Relaxed crystal structures

CuC3NH4I (P-1), relaxed in r2SCAN+rVV10:
{"group": "P-1", "cell": {"a": 4.203, "b": 7.983, "c": 8.173, "alpha": 111.43, "beta": 102.87, "gamma": 93.07}, "sites": [["N", "2i", 0.1155, 0.1502, 0.1651], ["H", "2i", 0.1502, -0.0078, 0.7299], ["H", "2i", 0.2703, 0.4176, 0.032], ["H", "2i", 0.3819, 0.6454, 0.8532], ["H", "2i", 0.5075, 0.2731, 0.9037], ["Cu", "2i", 0.2769, 0.3588, 0.4039], ["C", "2i", 0.0817, 0.9958, 0.8513], ["C", "2i", 0.1998, 0.1461, 0.0137], ["C", "2i", 0.413, 0.3056, 0.0239], ["I", "2i", 0.1717, 0.6833, 0.407]]}

CuC2NH2I (P-1), relaxed in r2SCAN+rVV10:
{"group": "P-1", "cell": {"a": 4.054, "b": 8.015, "c": 7.114, "alpha": 110.47, "beta": 98.62, "gamma": 101.4}, "sites": [["N", "2i", 0.0661, 0.1585, 0.1799], ["Cu", "2i", 0.1913, 0.3823, 0.4454], ["I", "2i", 0.2653, 0.6641, 0.3381], ["C", "2i", 0.1281, 1.0056, 0.8395], ["H", "2i", 0.2327, 1.0103, 0.7092], ["C", "2i", 0.194, 0.1627, 1.0177], ["H", "2i", 0.3514, 0.2946, 1.0316]]}

Sc3CNCl2 (P3m1), relaxed in r2SCAN+rVV10:
{"group": "P3m1", "cell": {"a": 3.332, "c": 11.6}, "sites": [["Cl", "1c", "2/3", "1/3", 0.137], ["Sc", "1b", "1/3", "2/3", 0.2892], ["C", "1c", "2/3", "1/3", 0.3984], ["Sc", "1a", 0, 0, 0.5053], ["N", "1b", "1/3", "2/3", 0.6352], ["Sc", "1c", "2/3", "1/3", 0.7234], ["Cl", "1a", 0, 0, 0.8701]]}

Sc3CNCl2 (P2/m), relaxed in r2SCAN+rVV10:
{"group": "P2/m", "cell": {"a": 5.78, "b": 3.343, "c": 11.672, "beta": 99.58}, "sites": [["Sc", "1a", 0, 0, 0], ["Sc", "1e", 0.5, 0.5, 0], ["N", "2m", 0.374, 0, 0.1196], ["C", "2n", 0.871, 0.5, 0.1181], ["Sc", "2m", 0.7395, 0, 0.2193], ["Sc", "2n", 0.237, 0.5, 0.2162], ["Cl", "2m", 0.1248, 0, 0.3647], ["Cl", "2n", 0.6193, 0.5, 0.366]]}

Sc3CNHCl (P2/m), relaxed in r2SCAN+rVV10:
{"group": "P2/m", "cell": {"a": 5.74, "b": 3.32, "c": 19.678, "beta": 95.5}, "sites": [["H", "2m", 0.6823, 0, 0.0305], ["H", "2n", 0.1726, 0.5, 0.0301], ["Sc", "2m", 0.3574, 0, 0.0766], ["Sc", "2n", 0.8591, 0.5, 0.0781], ["N", "2m", 0.0467, 0, 0.1358], ["C", "2n", 0.544, 0.5, 0.1355], ["Sc", "2m", 0.7361, 0, 0.2054], ["Sc", "2n", 0.235, 0.5, 0.2055], ["N", "2m", 0.4248, 0, 0.2759], ["C", "2n", 0.9264, 0.5, 0.2748], ["Sc", "2m", 0.1121, 0, 0.3347], ["Sc", "2n", 0.6125, 0.5, 0.3328], ["Cl", "2m", 0.8038, 0, 0.4205], ["Cl", "2n", 0.3096, 0.5, 0.4212]]}

Sc8C3N2H4Cl2 (P2/m), no spin, relaxed in r2SCAN+rVV10:
{"group": "P2/m", "cell": {"a": 5.756, "b": 3.328, "c": 25.144, "beta": 94.34}, "sites": [["C", "1a", 0, 0, 0], ["C", "1e", 0.5, 0.5, 0], ["Sc", "2m", 0.6832, 0, 0.0497], ["Sc", "2n", 0.183, 0.5, 0.0493], ["H", "2m", 0.3647, 0, 0.086], ["H", "2n", 0.8578, 0.5, 0.0856], ["H", "2m", 0.7209, 0, 0.1339], ["H", "2n", 0.2026, 0.5, 0.1334], ["Sc", "2m", 0.3883, 0, 0.1699], ["Sc", "2n", 0.8892, 0.5, 0.1707], ["N", "2m", 0.074, 0, 0.2162], ["C", "2n", 0.5698, 0.5, 0.2152], ["Sc", "2m", 0.7581, 0, 0.2702], ["Sc", "2n", 0.2556, 0.5, 0.2701], ["N", "2m", 0.4414, 0, 0.3252], ["C", "2n", 0.9423, 0.5, 0.3242], ["Sc", "2m", 0.1241, 0, 0.371], ["Sc", "2n", 0.6245, 0.5, 0.3695], ["Cl", "2m", 0.8097, 0, 0.4379], ["Cl", "2n", 0.3152, 0.5, 0.4385]]}

B11C58N11 (Pm), relaxed in r2SCAN+rVV10:
{"group": "Pm", "cell": {"a": 4.272, "b": 49.401, "c": 3.611, "beta": 113.11}, "sites": [["C", "1a", 0, 0, 0], ["C", "1a", 0.333, 0, -0.0001], ["C", "2c", 0.5, 0.0248, -0.0001], ["C", "2c", 0.833, 0.0248, -0.0003], ["C", "2c", -0.0001, 0.0497, -0.0004], ["C", "2c", 0.3329, 0.0497, -0.0006], ["C", "2c", 0.4996, 0.0745, -0.0011], ["C", "2c", 0.8327, 0.0745, -0.0012], ["C", "2c", -0.0007, 0.0993, -0.0019], ["C", "2c", 0.3324, 0.0993, -0.0021], ["C", "2c", 0.499, 0.1241, -0.0031], ["C", "2c", 0.8319, 0.1242, -0.0033], ["C", "2c", -0.0016, 0.149, -0.0047], ["C", "2c", 0.3315, 0.149, -0.0048], ["C", "2c", 0.4977, 0.1738, -0.0066], ["C", "2c", 0.8309, 0.1738, -0.0068], ["C", "2c", -0.0029, 0.1987, -0.0089], ["C", "2c", 0.3299, 0.1986, -0.0092], ["C", "2c", 0.496, 0.2235, -0.012], ["C", "2c", 0.8289, 0.2235, -0.012], ["C", "2c", -0.0056, 0.2484, -0.0154], ["C", "2c", 0.3279, 0.2483, -0.0156], ["C", "2c", 0.4933, 0.273, -0.0196], ["C", "2c", 0.8257, 0.2732, -0.0199], ["C", "2c", -0.0088, 0.2982, -0.0248], ["C", "2c", 0.324, 0.2978, -0.0246], ["C", "2c", 0.4868, 0.3226, -0.0301], ["C", "2c", 0.8215, 0.323, -0.0307], ["C", "2c", -0.0085, 0.3476, -0.0363], ["C", "2c", 0.3185, 0.3472, -0.0363], ["B", "2c", 0.4993, 0.3733, -0.0429], ["N", "2c", 0.8357, 0.3727, -0.0424], ["B", "2c", 0.0022, 0.3983, -0.0482], ["N", "2c", 0.3351, 0.3988, -0.0499], ["B", "2c", 0.4991, 0.424, -0.0533], ["N", "2c", 0.8332, 0.4237, -0.0538], ["B", "2c", -0.0022, 0.4491, -0.0563], ["N", "2c", 0.332, 0.4493, -0.0572], ["B", "2c", 0.4972, 0.4747, -0.0581], ["N", "2c", 0.8314, 0.4746, -0.059], ["B", "1b", -0.0031, 0.5, -0.0587], ["N", "1b", 0.3312, 0.5, -0.0595]]}
